Relaxed crystal structures

VO2 (P21/c), relaxed in r2SCAN+U+rVV10:
{"group": "P2_1/c", "cell": {"a": 5.347, "b": 4.443, "c": 5.338, "beta": 111.89}, "sites": [["V", "4e", 0.2484, 0.0084, 0.2387], ["O", "4e", 0.1023, 0.7024, 0.4047], ["O", "4e", 0.4013, 0.2002, 0.6076]]}

V7O13 (P-1), relaxed in r2SCAN+U+rVV10:
{"group": "P-1", "cell": {"a": 5.464, "b": 6.937, "c": 11.15, "alpha": 82.93, "beta": 90.55, "gamma": 72.23}, "sites": [["V", "1a", 0, 0, 0], ["V", "1c", 0, 0.5, 0], ["V", "2i", 0.2078, 0.2857, 0.5529], ["V", "2i", 0.2147, 0.7814, 0.5529], ["V", "2i", 0.208, 0.9992, 0.2946], ["V", "2i", 0.1987, 0.4949, 0.288], ["V", "2i", 0.4071, 0.2419, 0.8502], ["V", "2i", 0.3984, 0.7497, 0.8567], ["O", "2i", 0.0296, 0.4221, 0.8308], ["O", "2i", 0.0512, 0.5667, 0.5942], ["O", "2i", 0.1169, 0.7307, 0.9485], ["O", "2i", 0.1289, 0.7423, 0.3759], ["O", "2i", 0.1549, 0.8617, 0.7097], ["O", "2i", 0.1985, 0.0516, 0.4723], ["O", "2i", 0.2364, 0.9086, 0.1413], ["O", "2i", 0.2847, 0.0347, 0.899], ["O", "2i", 0.3198, 0.2168, 0.2518], ["O", "2i", 0.3651, 0.3268, 0.0162], ["O", "2i", 0.4358, 0.1836, 0.6855], ["O", "2i", 0.4627, 0.3453, 0.4403], ["O", "2i", 0.5008, 0.4898, 0.7986]]}

V3O5 (P2/c), relaxed in r2SCAN+U+rVV10:
{"group": "P2/c", "cell": {"a": 9.842, "b": 5.071, "c": 6.941, "beta": 109.18}, "sites": [["V", "2a", 0, 0, 0], ["V", "2b", 0.5, 0.5, 0], ["V", "4g", 0.1301, 0.495, 0.4084], ["V", "4g", 0.3661, 0.0034, 0.0914], ["O", "2e", 0, 0.1853, 0.25], ["O", "2f", 0.5, 0.2954, 0.25], ["O", "4g", 0.0785, 0.341, 0.6362], ["O", "4g", 0.1988, 0.1505, 0.035], ["O", "4g", 0.3141, 0.3403, 0.477], ["O", "4g", 0.4177, 0.1515, 0.8627]]}
